Relaxed structures from a DFT study of the Σ67 (972)[-111] symmetric tilt grain boundary in bcc Mo

They can include metastable forms and reference structures, such as a clean host or a free molecule. Learned potentials proposed many of the starting structures, and made any amorphous part.

One form of the boundary (Mo124), relaxed in r2SCAN:
124
Lattice="2.7287 0 0 0.9096 21.0576 0 0 0 34.1853" pbc="T T T"
Mo 2.03 6.849 0.273
Mo 2.058 18.647 0.431
Mo 1.109 9.38 0.825
Mo 0.23 0.094 1.019
Mo 2.947 11.894 1.33
Mo 2.031 2.6 1.596
Mo 2.056 14.409 1.813
Mo 1.112 5.111 2.171
Mo 1.157 16.933 2.33
Mo 2.92 7.631 2.697
Mo 2.959 19.457 2.913
Mo 2.018 10.167 3.274
Mo 1.14 0.886 3.491
Mo 1.163 12.673 3.762
Mo 0.213 3.376 4.054
Mo 3.006 15.209 4.22
Mo 1.994 5.878 4.63
Mo 2.079 17.771 4.767
Mo 1.051 8.361 5.102
Mo 1.128 20.265 5.44
Mo 2.937 10.982 5.767
Mo 2.065 1.662 5.955
Mo 2.159 13.488 6.154
Mo 1.156 4.177 6.506
Mo 1.246 16.109 6.578
Mo 2.801 6.524 7.186
Mo 2.898 18.493 7.25
Mo 1.809 9.025 7.393
Mo 1.147 0.067 7.992
Mo 0.362 2.617 8.328
Mo 1.45 12.148 8.449
Mo 3.2 14.617 8.38
Mo 2.609 9.937 9.491
Mo 0.785 7.384 9.586
Mo 0.84 19.139 9.585
Mo 1.58 4.802 9.871
Mo 1.611 16.615 9.9
Mo 2.398 2.181 10.699
Mo 2.449 13.998 10.666
Mo 0.688 11.581 11.219
Mo 1.628 20.818 11.326
Mo 1.645 8.969 11.718
Mo 2.547 18.267 11.922
Mo 2.518 6.449 11.998
Mo 0.683 15.804 12.44
Mo 0.654 3.985 12.495
Mo 1.598 13.274 13.075
Mo 1.581 1.488 13.167
Mo 2.52 10.723 13.596
Mo 3.423 20.023 13.769
Mo 0.708 8.175 14.064
Mo 1.612 17.51 14.359
Mo 1.591 5.681 14.49
Mo 2.507 15.003 14.917
Mo 2.482 3.204 15.035
Mo 0.7 12.465 15.491
Mo 0.68 0.696 15.637
Mo 1.606 9.93 15.998
Mo 2.503 19.241 16.229
Mo 2.508 7.409 16.475
Mo 3.428 16.723 16.808
Mo 0.672 4.913 16.966
Mo 1.608 14.208 17.365
Mo 1.58 2.411 17.524
Mo 2.529 11.678 17.918
Mo 3.409 20.964 18.112
Mo 0.691 9.164 18.423
Mo 1.608 18.457 18.688
Mo 1.582 6.649 18.905
Mo 2.526 15.947 19.264
Mo 2.482 4.125 19.423
Mo 0.718 13.427 19.79
Mo 0.679 1.601 20.005
Mo 1.62 10.891 20.367
Mo 2.498 20.171 20.584
Mo 2.476 8.385 20.855
Mo 3.425 17.682 21.147
Mo 0.633 5.849 21.312
Mo 1.644 15.18 21.723
Mo 1.559 3.286 21.86
Mo 2.587 12.697 22.195
Mo 2.51 0.793 22.533
Mo 0.701 10.076 22.859
Mo 1.573 19.396 23.048
Mo 1.479 7.57 23.247
Mo 2.482 16.881 23.599
Mo 2.392 4.949 23.67
Mo 0.74 2.565 24.343
Mo 0.837 14.534 24.279
Mo 1.829 12.032 24.486
Mo 2.491 20.991 25.085
Mo 3.276 18.441 25.42
Mo 0.438 6.441 25.473
Mo 2.188 8.909 25.542
Mo 1.029 11.121 26.583
Mo 2.798 1.919 26.678
Mo 2.853 13.673 26.678
Mo 2.027 4.443 26.992
Mo 2.058 16.256 26.964
Mo 1.189 7.06 27.759
Mo 1.24 18.877 27.792
Mo 2.95 9.477 28.312
Mo 2.01 0.239 28.418
Mo 1.993 12.089 28.811
Mo 1.091 2.79 29.014
Mo 1.12 14.609 29.091
Mo 0.227 5.254 29.533
Mo 2.985 17.072 29.588
Mo 2.041 7.784 30.167
Mo 2.057 19.57 30.26
Mo 1.118 10.334 30.688
Mo 0.216 1.035 30.862
Mo 2.93 12.883 31.157
Mo 2.026 3.548 31.451
Mo 2.048 15.377 31.583
Mo 1.131 6.054 32.01
Mo 1.156 17.853 32.128
Mo 2.938 8.593 32.584
Mo 2.958 20.361 32.73
Mo 2.033 11.127 33.091
Mo 1.136 1.816 33.322
Mo 1.13 13.648 33.567
Mo 0.21 4.335 33.9
Mo 2.966 16.145 34.059

One form of the boundary (Mo126), relaxed in r2SCAN:
126
Lattice="2.7287 0 0 0.9096 21.0576 0 0 0 34.7334" pbc="T T T"
Mo 2.962 14.472 0.011
Mo 2.021 5.256 0.346
Mo 2.059 16.984 0.586
Mo 1.109 7.777 0.84
Mo 1.146 19.501 1.15
Mo 2.943 10.266 1.35
Mo 2.053 0.974 1.689
Mo 2.048 12.751 1.906
Mo 1.12 3.517 2.246
Mo 1.137 15.255 2.486
Mo 2.928 6.04 2.77
Mo 2.971 17.762 3.041
Mo 2.019 8.539 3.294
Mo 2.062 20.287 3.577
Mo 1.121 11.029 3.835
Mo 0.234 1.779 4.112
Mo 2.942 13.527 4.367
Mo 2.022 4.327 4.683
Mo 2.042 16.047 4.962
Mo 1.123 6.82 5.226
Mo 1.177 18.553 5.483
Mo 2.938 9.301 5.752
Mo 2.093 0.045 5.976
Mo 2.006 11.789 6.312
Mo 1.153 2.626 6.529
Mo 1.076 14.258 6.793
Mo 2.93 5.134 7.193
Mo 2.955 16.867 7.465
Mo 2.054 7.59 7.68
Mo 2.164 19.371 7.877
Mo 1.157 10.096 8.203
Mo 0.325 0.95 8.329
Mo 2.814 12.432 8.884
Mo 1.968 3.345 8.992
Mo 1.829 14.925 9.096
Mo 1.13 5.997 9.736
Mo 3.085 8.551 10.049
Mo 1.443 18.011 10.147
Mo 3.194 20.485 10.104
Mo 2.616 15.805 11.216
Mo 2.649 3.986 11.316
Mo 0.797 13.261 11.302
Mo 0.695 1.451 11.609
Mo 1.584 10.688 11.617
Mo 2.398 8.067 12.421
Mo 2.443 19.877 12.384
Mo 3.418 17.458 12.934
Mo 0.714 5.654 13.059
Mo 1.655 14.844 13.44
Mo 1.628 3.1 13.643
Mo 2.528 12.328 13.729
Mo 2.493 0.634 14.148
Mo 0.662 9.868 14.231
Mo 1.591 19.155 14.786
Mo 1.582 7.376 14.897
Mo 2.525 16.599 15.311
Mo 2.505 4.857 15.497
Mo 0.719 14.047 15.79
Mo 0.692 2.343 16.073
Mo 1.603 11.557 16.229
Mo 2.49 20.889 16.623
Mo 2.491 9.087 16.775
Mo 3.424 18.344 17.194
Mo 0.677 6.585 17.378
Mo 1.617 15.802 17.713
Mo 1.579 4.073 17.952
Mo 2.529 13.28 18.206
Mo 2.492 1.556 18.517
Mo 0.695 10.791 18.716
Mo 1.586 20.084 19.056
Mo 1.59 8.307 19.272
Mo 2.519 17.541 19.613
Mo 2.501 5.803 19.853
Mo 0.711 15.018 20.137
Mo 0.667 3.295 20.408
Mo 1.619 12.519 20.661
Mo 1.576 0.77 20.944
Mo 2.517 10.028 21.201
Mo 3.404 19.278 21.479
Mo 0.697 7.53 21.733
Mo 1.616 16.73 22.05
Mo 1.596 5.01 22.329
Mo 2.515 14.238 22.593
Mo 2.461 2.505 22.849
Mo 0.7 11.757 23.119
Mo 1.546 21.013 23.343
Mo 1.632 9.269 23.679
Mo 2.485 18.431 23.896
Mo 2.563 6.799 24.159
Mo 0.709 15.924 24.56
Mo 0.684 4.191 24.831
Mo 1.584 13.467 25.047
Mo 1.474 1.687 25.244
Mo 2.481 10.961 25.57
Mo 3.314 20.107 25.695
Mo 0.824 8.625 26.25
Mo 1.67 17.713 26.359
Mo 1.809 6.132 26.463
Mo 2.508 15.061 27.103
Mo 0.553 12.507 27.416
Mo 0.444 0.572 27.471
Mo 2.195 3.047 27.514
Mo 1.022 5.253 28.583
Mo 2.842 7.796 28.669
Mo 0.989 17.071 28.683
Mo 2.054 10.37 28.984
Mo 2.943 19.607 28.976
Mo 1.195 1.18 29.751
Mo 1.241 12.991 29.787
Mo 0.22 3.6 30.301
Mo 2.924 15.403 30.425
Mo 1.984 6.213 30.807
Mo 2.01 17.958 31.01
Mo 1.111 8.729 31.096
Mo 1.145 20.424 31.515
Mo 2.976 11.189 31.598
Mo 2.047 1.902 32.153
Mo 2.056 13.682 32.264
Mo 1.113 4.459 32.678
Mo 1.133 16.201 32.864
Mo 2.92 7.011 33.157
Mo 2.946 18.715 33.44
Mo 2.035 9.5 33.595
Mo 1.149 0.168 33.99
Mo 1.147 11.971 34.142
Mo 0.214 2.714 34.561

One form of the boundary (Mo126), relaxed in r2SCAN:
126
Lattice="2.7287 0 0 0.9096 21.0576 0 0 0 34.7481" pbc="T T T"
Mo 1.661 14.495 -0.001
Mo 0.774 5.211 0.31
Mo 0.765 17 0.565
Mo 2.594 7.727 0.833
Mo 2.586 19.502 1.129
Mo 1.673 10.252 1.361
Mo 0.773 0.958 1.67
Mo 0.765 12.769 1.89
Mo 2.586 3.486 2.217
Mo 2.563 15.289 2.473
Mo 1.679 5.998 2.76
Mo 1.671 17.78 3.045
Mo 0.785 8.496 3.257
Mo 3.511 20.271 3.577
Mo 2.593 11.037 3.807
Mo 1.686 1.759 4.099
Mo 1.655 13.549 4.309
Mo 0.761 4.303 4.681
Mo 0.717 16.088 4.968
Mo 2.605 6.777 5.241
Mo 1.727 9.257 5.627
Mo 2.605 18.504 5.551
Mo 0.798 0.006 5.969
Mo 0.796 11.855 6.257
Mo 2.581 2.608 6.506
Mo 2.45 14.328 6.676
Mo 1.669 5.114 7.232
Mo 1.654 16.752 7.718
Mo 0.858 7.545 7.761
Mo 2.703 10.037 7.881
Mo 3.559 19.325 7.913
Mo 1.736 0.926 8.278
Mo 0.579 3.319 8.96
Mo 3.05 14.092 9.05
Mo 1.073 11.621 9.62
Mo 2.799 6.343 10.146
Mo 1.894 8.913 10.06
Mo 1.82 20.552 10.091
Mo 2.768 18.088 10.209
Mo 1.087 15.71 10.84
Mo 1.191 3.991 11.251
Mo 1.981 13.216 11.494
Mo 1.981 1.459 11.599
Mo 2.873 10.669 11.969
Mo 1.055 8.097 12.392
Mo 1.006 19.874 12.35
Mo 1.933 17.399 12.758
Mo 1.993 5.674 12.995
Mo 2.856 14.914 13.339
Mo 0.186 3.114 13.602
Mo 1.057 12.382 13.887
Mo 1.052 0.636 14.117
Mo 1.969 9.846 14.373
Mo 2.861 19.14 14.717
Mo 2.877 7.35 14.899
Mo 1.036 16.634 15.236
Mo 1.063 4.843 15.466
Mo 1.951 14.115 15.775
Mo 1.973 2.335 16.047
Mo 2.873 11.588 16.304
Mo 1.041 20.883 16.591
Mo 1.06 9.073 16.819
Mo 1.952 18.362 17.15
Mo 1.977 6.562 17.373
Mo 2.864 15.847 17.684
Mo 2.873 4.058 17.939
Mo 1.044 13.331 18.207
Mo 1.052 1.556 18.503
Mo 1.965 10.806 18.735
Mo 2.865 20.1 19.044
Mo 2.873 8.289 19.264
Mo 1.052 17.572 19.591
Mo 1.075 5.769 19.847
Mo 1.959 15.06 20.134
Mo 1.968 3.278 20.419
Mo 2.853 12.562 20.631
Mo 0.128 0.787 20.951
Mo 1.046 10.02 21.181
Mo 1.952 19.298 21.473
Mo 1.984 7.509 21.683
Mo 2.877 16.754 22.055
Mo 2.922 4.97 22.342
Mo 1.033 14.281 22.615
Mo 1.033 2.554 22.925
Mo 1.911 11.801 23.001
Mo 2.84 21.052 23.343
Mo 2.842 9.203 23.631
Mo 1.057 18.45 23.88
Mo 1.188 6.729 24.05
Mo 1.969 15.943 24.606
Mo 1.984 4.305 25.092
Mo 2.781 13.513 25.135
Mo 0.079 1.733 25.287
Mo 0.935 11.021 25.256
Mo 1.903 20.132 25.652
Mo 3.059 17.738 26.334
Mo 0.588 6.965 26.424
Mo 2.565 9.437 26.994
Mo 1.744 12.145 27.434
Mo 1.819 0.505 27.465
Mo 0.839 14.715 27.521
Mo 0.87 2.969 27.583
Mo 2.552 5.348 28.214
Mo 2.447 17.067 28.625
Mo 1.657 7.841 28.868
Mo 1.657 19.599 28.973
Mo 0.766 10.389 29.343
Mo 2.632 1.184 29.724
Mo 2.583 12.961 29.766
Mo 1.705 3.659 30.132
Mo 1.646 15.384 30.369
Mo 0.783 6.143 30.713
Mo 3.452 17.943 30.976
Mo 2.581 8.676 31.261
Mo 2.586 20.422 31.491
Mo 1.67 11.212 31.747
Mo 0.777 1.918 32.091
Mo 0.762 13.707 32.273
Mo 2.602 4.423 32.61
Mo 2.575 16.214 32.84
Mo 1.687 6.942 33.149
Mo 1.666 18.722 33.421
Mo 0.766 9.469 33.678
Mo 2.597 0.174 33.965
Mo 2.579 11.985 34.193
Mo 1.686 2.696 34.524

One form of the boundary (Mo250), relaxed in r2SCAN:
250
Lattice="5.4573 0 0 0.9096 21.0576 0 0 0 34.5573" pbc="T T T"
Mo 2.471 5.769 0.051
Mo 5.201 5.769 0.053
Mo 2.493 17.5 0.314
Mo 5.221 17.499 0.311
Mo 1.563 8.269 0.623
Mo 4.291 8.27 0.623
Mo 1.562 20.04 0.866
Mo 4.291 20.042 0.868
Mo 0.668 10.754 1.184
Mo 3.397 10.752 1.183
Mo 2.467 1.516 1.403
Mo 5.195 1.515 1.404
Mo 2.494 13.246 1.711
Mo 5.225 13.243 1.703
Mo 1.554 4.037 1.957
Mo 4.283 4.039 1.957
Mo 1.584 15.762 2.222
Mo 4.316 15.755 2.212
Mo 0.653 6.553 2.522
Mo 3.382 6.552 2.523
Mo 3.388 18.297 2.734
Mo 6.116 18.3 2.732
Mo 2.471 9.058 3.123
Mo 5.2 9.057 3.121
Mo 2.463 20.842 3.297
Mo 5.191 20.842 3.298
Mo 1.587 11.532 3.67
Mo 4.316 11.536 3.671
Mo 0.667 2.301 3.837
Mo 3.396 2.301 3.838
Mo 3.416 14.019 4.131
Mo 0.697 14.023 4.156
Mo 2.481 4.823 4.404
Mo 5.211 4.821 4.403
Mo 2.488 16.559 4.628
Mo 5.201 16.566 4.611
Mo 1.567 7.346 4.998
Mo 4.295 7.347 4.997
Mo 1.557 19.102 5.138
Mo 4.265 19.089 5.149
Mo 0.646 9.849 5.663
Mo 3.378 9.853 5.662
Mo 2.458 0.585 5.766
Mo 5.189 0.579 5.764
Mo 2.516 12.312 6.16
Mo 5.251 12.304 6.153
Mo 1.604 3.053 6.253
Mo 4.334 3.058 6.252
Mo 1.635 14.84 6.529
Mo 4.31 14.824 6.482
Mo 0.692 5.629 6.837
Mo 3.42 5.625 6.834
Mo 6.104 17.417 6.949
Mo 3.319 17.334 7.126
Mo 5.121 8.044 7.461
Mo 2.397 8.05 7.461
Mo 2.385 19.787 7.525
Mo 5.108 19.816 7.51
Mo 0.658 1.395 8.293
Mo 3.392 1.4 8.298
Mo 1.596 10.702 8.266
Mo 4.322 10.731 8.276
Mo 2.628 3.948 8.559
Mo 5.356 3.951 8.558
Mo 0.86 13.28 8.571
Mo 3.569 13.294 8.564
Mo 5.331 15.82 8.598
Mo 3.101 8.575 9.81
Mo 5.825 8.573 9.809
Mo 1.32 17.82 9.832
Mo 3.996 17.877 9.771
Mo 3.137 20.404 9.78
Mo 5.865 20.383 9.781
Mo 1.141 6.015 10.088
Mo 3.87 6.016 10.093
Mo 2.049 15.167 10.452
Mo 4.689 14.988 10.718
Mo 1.958 3.35 10.873
Mo 4.688 3.35 10.873
Mo 2.865 12.544 10.946
Mo 5.626 12.512 10.973
Mo 0.292 0.943 11.497
Mo 3.027 0.946 11.502
Mo 1.186 10.155 11.62
Mo 3.908 10.164 11.617
Mo 2.148 19.373 11.995
Mo 4.877 19.365 11.988
Mo 2.081 7.628 12.155
Mo 4.81 7.625 12.155
Mo 2.986 16.873 12.371
Mo 5.722 16.887 12.389
Mo 2.942 5.165 12.643
Mo 5.672 5.166 12.645
Mo 1.171 14.341 12.922
Mo 3.859 14.321 12.987
Mo 1.154 2.643 13.307
Mo 3.882 2.646 13.307
Mo 2.052 11.857 13.494
Mo 4.783 11.853 13.501
Mo 2.098 0.071 13.864
Mo 4.825 0.074 13.863
Mo 5.699 9.349 14.067
Mo 2.97 9.353 14.065
Mo 1.198 18.581 14.366
Mo 3.926 18.582 14.368
Mo 1.151 6.861 14.604
Mo 3.878 6.86 14.603
Mo 2.079 16.074 14.858
Mo 4.811 16.069 14.859
Mo 2.043 4.362 15.149
Mo 4.772 4.364 15.147
Mo 2.973 13.571 15.432
Mo 5.706 13.571 15.425
Mo 0.251 1.818 15.726
Mo 2.979 1.818 15.725
Mo 1.151 11.075 15.977
Mo 3.881 11.072 15.977
Mo 2.081 20.327 16.262
Mo 4.81 20.326 16.263
Mo 2.049 8.579 16.529
Mo 4.776 8.581 16.525
Mo 2.998 17.795 16.79
Mo 5.727 17.795 16.792
Mo 2.96 6.076 17.059
Mo 5.686 6.078 17.059
Mo 1.166 15.289 17.332
Mo 3.896 15.289 17.33
Mo 1.145 3.559 17.589
Mo 3.874 3.558 17.592
Mo 2.076 12.788 17.902
Mo 4.804 12.788 17.901
Mo 2.076 1.016 18.147
Mo 4.805 1.017 18.145
Mo 2.97 10.306 18.461
Mo 5.699 10.304 18.463
Mo 1.172 19.542 18.683
Mo 3.9 19.542 18.682
Mo 1.142 7.814 18.982
Mo 3.873 7.812 18.989
Mo 2.084 17.019 19.236
Mo 4.813 17.021 19.236
Mo 2.051 5.302 19.491
Mo 4.782 5.296 19.5
Mo 2.985 14.506 19.802
Mo 5.714 14.505 19.8
Mo 0.251 2.757 20.011
Mo 2.979 2.76 20.012
Mo 1.167 12.001 20.399
Mo 3.896 12 20.402
Mo 1.176 0.216 20.577
Mo 3.904 0.215 20.576
Mo 2.051 9.521 20.949
Mo 4.78 9.526 20.949
Mo 2.971 18.757 21.116
Mo 5.7 18.756 21.116
Mo 2.951 7.039 21.41
Mo 5.67 7.035 21.434
Mo 1.156 16.236 21.682
Mo 3.886 16.235 21.682
Mo 1.166 4.492 21.89
Mo 3.879 4.499 21.907
Mo 2.072 13.711 22.275
Mo 4.8 13.712 22.277
Mo 2.102 1.969 22.427
Mo 4.81 1.956 22.417
Mo 2.989 11.205 22.941
Mo 5.721 11.208 22.942
Mo 1.178 20.478 23.043
Mo 3.908 20.473 23.045
Mo 3.851 8.745 23.439
Mo 1.116 8.753 23.432
Mo 2.033 18 23.531
Mo 4.763 18.004 23.531
Mo 2.057 6.233 23.761
Mo 4.732 6.217 23.807
Mo 2.947 15.433 24.113
Mo 5.675 15.429 24.115
Mo 0.263 3.641 24.227
Mo 3.048 3.724 24.405
Mo 1.246 13.014 24.74
Mo 3.97 13.008 24.739
Mo 1.259 1.242 24.789
Mo 3.982 1.27 24.804
Mo 4.771 10.356 25.545
Mo 2.044 10.327 25.554
Mo 2.975 19.657 25.577
Mo 5.709 19.662 25.571
Mo 2.797 7.764 25.843
Mo 5.507 7.777 25.85
Mo 1.011 17.107 25.837
Mo 3.739 17.11 25.837
Mo 1.036 5.238 25.877
Mo 2.371 3.181 27.05
Mo 0.502 0.675 27.059
Mo 3.23 0.653 27.059
Mo 5.047 3.238 27.11
Mo 0.542 12.485 27.088
Mo 3.266 12.482 27.089
Mo 2.497 15.041 27.372
Mo 5.226 15.042 27.367
Mo 4.318 5.891 27.73
Mo 1.678 6.07 27.997
Mo 3.502 8.514 28.225
Mo 1.679 17.708 28.151
Mo 4.409 17.708 28.151
Mo 0.741 8.546 28.252
Mo 3.34 20.112 28.78
Mo 6.075 20.115 28.776
Mo 2.458 10.894 28.896
Mo 5.181 10.903 28.899
Mo 1.49 1.693 29.267
Mo 4.218 1.684 29.274
Mo 1.557 13.432 29.434
Mo 4.286 13.43 29.434
Mo 3.38 4.185 29.649
Mo 0.645 4.171 29.668
Mo 0.695 15.891 29.924
Mo 3.425 15.892 29.922
Mo 5.196 6.717 30.201
Mo 2.508 6.737 30.265
Mo 2.485 18.412 30.586
Mo 5.213 18.415 30.585
Mo 1.584 9.204 30.78
Mo 4.315 9.201 30.772
Mo 1.542 20.984 31.142
Mo 4.269 20.986 31.143
Mo 0.667 11.709 31.346
Mo 3.397 11.705 31.344
Mo 2.441 2.476 31.647
Mo 5.169 2.477 31.644
Mo 2.489 14.197 31.882
Mo 5.216 14.196 31.883
Mo 1.556 4.989 32.138
Mo 4.288 4.984 32.136
Mo 1.594 16.694 32.426
Mo 4.324 16.695 32.428
Mo 0.661 7.487 32.704
Mo 3.394 7.487 32.71
Mo 3.387 19.239 33.004
Mo 6.115 19.24 33.004
Mo 2.486 9.986 33.256
Mo 5.215 9.983 33.255
Mo 1.556 0.731 33.542
Mo 4.286 0.731 33.541
Mo 1.59 12.476 33.803
Mo 4.318 12.478 33.808
Mo 0.64 3.263 34.071
Mo 3.369 3.262 34.069
Mo 0.68 14.979 34.337
Mo 3.407 14.981 34.338

One form of the boundary (Mo126), relaxed in r2SCAN:
126
Lattice="2.7287 0 0 0.9096 21.0576 0 0 0 34.742" pbc="T T T"
Mo 0.935 17.518 0.009
Mo 2.703 8.246 0.335
Mo 2.742 20.046 0.545
Mo 1.813 10.756 0.868
Mo 0.916 1.501 1.076
Mo 0.905 13.278 1.411
Mo 2.725 4.011 1.64
Mo 2.729 15.793 1.929
Mo 1.823 6.518 2.217
Mo 1.824 18.308 2.447
Mo 0.903 9.027 2.782
Mo 0.915 20.83 2.99
Mo 2.716 11.541 3.312
Mo 1.845 2.283 3.523
Mo 1.794 14.068 3.848
Mo 0.928 4.792 4.107
Mo 0.885 16.582 4.381
Mo 2.735 7.296 4.693
Mo 2.729 19.083 4.879
Mo 1.811 9.787 5.225
Mo 0.933 0.577 5.454
Mo 0.877 12.334 5.735
Mo 2.8 3.062 5.958
Mo 2.67 14.877 6.307
Mo 1.88 5.616 6.58
Mo 1.775 17.353 6.856
Mo 0.919 8.017 7.21
Mo 0.902 19.838 7.245
Mo 2.706 10.577 7.613
Mo 1.89 1.416 7.951
Mo 1.745 13.173 8.135
Mo 1.111 3.941 8.306
Mo 0.802 15.677 8.848
Mo 2.672 18.098 9.361
Mo 1.781 20.575 9.502
Mo 2.676 6.244 9.554
Mo 1.788 8.83 9.555
Mo 0.863 11.491 9.914
Mo 0.64 3.363 10.645
Mo 2.459 13.892 10.584
Mo 1.772 0.962 11.315
Mo 2.691 10.046 11.727
Mo 1.767 16.773 11.675
Mo 0.878 19.359 11.673
Mo 0.853 7.569 11.868
Mo 1.711 5.148 12.381
Mo 2.93 14.47 12.922
Mo 2.654 2.644 13.093
Mo 0.98 11.945 13.278
Mo 0.887 0.048 13.616
Mo 1.811 9.309 13.984
Mo 2.738 18.546 14.019
Mo 2.684 6.824 14.372
Mo 0.97 16.145 14.649
Mo 0.851 4.348 14.922
Mo 1.891 13.591 15.27
Mo 1.787 1.805 15.494
Mo 2.752 11.106 15.775
Mo 0.902 20.315 16.003
Mo 0.91 8.555 16.349
Mo 1.826 17.825 16.536
Mo 1.795 6.053 16.847
Mo 2.747 15.321 17.121
Mo 2.703 3.54 17.38
Mo 0.935 12.812 17.706
Mo 0.897 1.012 17.916
Mo 1.825 10.302 18.239
Mo 2.723 19.556 18.447
Mo 2.734 7.779 18.782
Mo 0.913 17.047 19.011
Mo 0.91 5.264 19.3
Mo 1.815 14.539 19.588
Mo 1.814 2.749 19.818
Mo 2.735 12.03 20.153
Mo 2.723 0.227 20.361
Mo 0.923 9.517 20.683
Mo 1.793 18.774 20.894
Mo 1.844 6.989 21.219
Mo 2.71 16.265 21.478
Mo 2.753 4.476 21.752
Mo 0.903 13.762 22.064
Mo 0.909 1.974 22.25
Mo 1.827 11.271 22.596
Mo 2.706 20.481 22.825
Mo 2.761 8.724 23.106
Mo 0.838 17.996 23.329
Mo 0.968 6.18 23.678
Mo 1.758 15.442 23.951
Mo 1.864 3.705 24.227
Mo 2.736 1.219 24.616
Mo 2.72 13.04 24.581
Mo 0.932 10.481 24.984
Mo 1.748 19.641 25.322
Mo 1.893 7.885 25.506
Mo 2.527 17.116 25.677
Mo 2.836 5.381 26.219
Mo 0.966 2.959 26.732
Mo 1.857 0.482 26.873
Mo 1.85 12.228 26.926
Mo 0.962 14.813 26.925
Mo 2.776 9.567 27.285
Mo 1.179 7.165 27.955
Mo 2.998 17.694 28.016
Mo 1.866 20.096 28.686
Mo 2.76 1.699 29.044
Mo 1.872 4.284 29.046
Mo 0.948 11.011 29.098
Mo 2.785 13.488 29.239
Mo 1.927 15.909 29.752
Mo 0.708 6.587 30.293
Mo 0.984 18.414 30.464
Mo 2.658 9.112 30.649
Mo 2.751 21.009 30.987
Mo 0.9 2.511 31.39
Mo 1.827 11.748 31.355
Mo 0.954 14.233 31.743
Mo 2.668 4.913 32.02
Mo 2.787 16.709 32.293
Mo 1.748 7.467 32.641
Mo 1.851 19.253 32.865
Mo 0.886 9.952 33.146
Mo 2.737 0.742 33.374
Mo 2.728 12.503 33.72
Mo 1.812 3.233 33.907
Mo 1.843 15.005 34.218
Mo 0.891 5.736 34.492

The cleaved cell (Mo124), relaxed in r2SCAN:
124
Lattice="2.7287 0 0 0.9096 21.0576 0 0 0 47.1853" pbc="T T F"
Mo 0.666 14.72 6.546
Mo 1.562 12.274 7.012
Mo 2.503 9.789 7.527
Mo 3.372 18.985 7.864
Mo 0.674 7.297 8.065
Mo 1.559 16.53 8.224
Mo 1.577 4.8 8.589
Mo 2.524 14.016 8.804
Mo 2.486 2.249 9.121
Mo 0.68 11.502 9.344
Mo 1.585 20.807 9.541
Mo 1.587 8.988 9.884
Mo 2.551 18.281 10.119
Mo 2.487 6.478 10.407
Mo 0.705 15.768 10.684
Mo 0.678 3.966 10.931
Mo 1.6 13.238 11.273
Mo 1.617 1.455 11.464
Mo 2.496 10.726 11.798
Mo 3.427 20.001 12.011
Mo 0.676 8.21 12.332
Mo 1.597 17.479 12.61
Mo 1.582 5.69 12.858
Mo 2.498 14.969 13.158
Mo 2.495 3.17 13.384
Mo 0.691 12.453 13.709
Mo 0.691 0.658 13.937
Mo 1.589 9.943 14.243
Mo 2.501 19.215 14.489
Mo 2.496 7.431 14.774
Mo 3.429 16.703 15.048
Mo 0.682 4.91 15.296
Mo 1.608 14.197 15.603
Mo 1.595 2.388 15.837
Mo 2.517 11.677 16.16
Mo 3.424 20.938 16.394
Mo 0.673 9.168 16.69
Mo 1.612 18.437 16.947
Mo 1.58 6.648 17.198
Mo 2.521 15.929 17.514
Mo 2.491 4.11 17.731
Mo 0.71 13.417 18.045
Mo 0.694 1.578 18.301
Mo 1.61 10.892 18.623
Mo 2.505 20.147 18.862
Mo 2.472 8.385 19.122
Mo 3.426 17.661 19.41
Mo 0.641 5.841 19.601
Mo 1.638 15.165 19.978
Mo 1.574 3.272 20.155
Mo 2.575 12.686 20.455
Mo 2.523 0.772 20.821
Mo 0.699 10.072 21.108
Mo 1.581 19.376 21.32
Mo 1.484 7.571 21.513
Mo 2.487 16.862 21.859
Mo 2.413 4.947 21.966
Mo 0.83 14.519 22.537
Mo 0.756 2.555 22.622
Mo 1.818 12.013 22.752
Mo 2.5 20.965 23.374
Mo 0.457 6.473 23.744
Mo 3.286 18.419 23.689
Mo 2.212 8.947 23.779
Mo 1.029 11.144 24.871
Mo 2.81 1.931 24.95
Mo 2.848 13.685 24.952
Mo 2.061 16.262 25.25
Mo 2.04 4.457 25.255
Mo 1.201 7.084 26.029
Mo 1.255 18.894 26.055
Mo 2.954 9.5 26.592
Mo 2.03 0.254 26.687
Mo 1.991 12.108 27.093
Mo 1.103 2.809 27.284
Mo 1.121 14.623 27.373
Mo 0.237 5.274 27.796
Mo 2.985 17.085 27.863
Mo 2.045 7.801 28.436
Mo 2.066 19.582 28.523
Mo 1.115 10.353 28.969
Mo 0.227 1.051 29.125
Mo 2.926 12.905 29.441
Mo 2.033 3.566 29.713
Mo 2.046 15.396 29.863
Mo 1.141 6.075 30.276
Mo 1.16 17.869 30.397
Mo 2.944 8.616 30.857
Mo 2.968 20.376 30.993
Mo 2.027 11.152 31.371
Mo 1.149 1.838 31.586
Mo 1.116 13.673 31.857
Mo 0.228 4.36 32.163
Mo 2.962 16.164 32.34
Mo 2.045 6.877 32.727
Mo 2.063 18.659 32.883
Mo 1.111 9.409 33.275
Mo 0.24 0.103 33.461
Mo 2.93 11.922 33.791
Mo 2.038 2.62 34.03
Mo 2.022 14.428 34.304
Mo 1.125 5.133 34.606
Mo 1.133 16.933 34.808
Mo 2.939 7.661 35.15
Mo 2.959 19.439 35.348
Mo 2.037 10.203 35.727
Mo 1.143 0.898 35.902
Mo 1.138 12.713 36.251
Mo 0.248 3.418 36.505
Mo 2.937 15.217 36.756
Mo 2.063 5.936 37.081
Mo 2.039 17.711 37.266
Mo 1.145 8.462 37.621
Mo 1.138 20.221 37.816
Mo 2.916 10.994 38.192
Mo 2.069 1.678 38.379
Mo 1.999 13.509 38.587
Mo 1.138 4.199 38.979
Mo 1.112 16.037 39.099
Mo 2.896 6.693 39.407
Mo 2.962 18.506 39.632
Mo 1.998 9.183 39.855
Mo 2.018 20.99 40.161
Mo 0.21 2.365 40.639
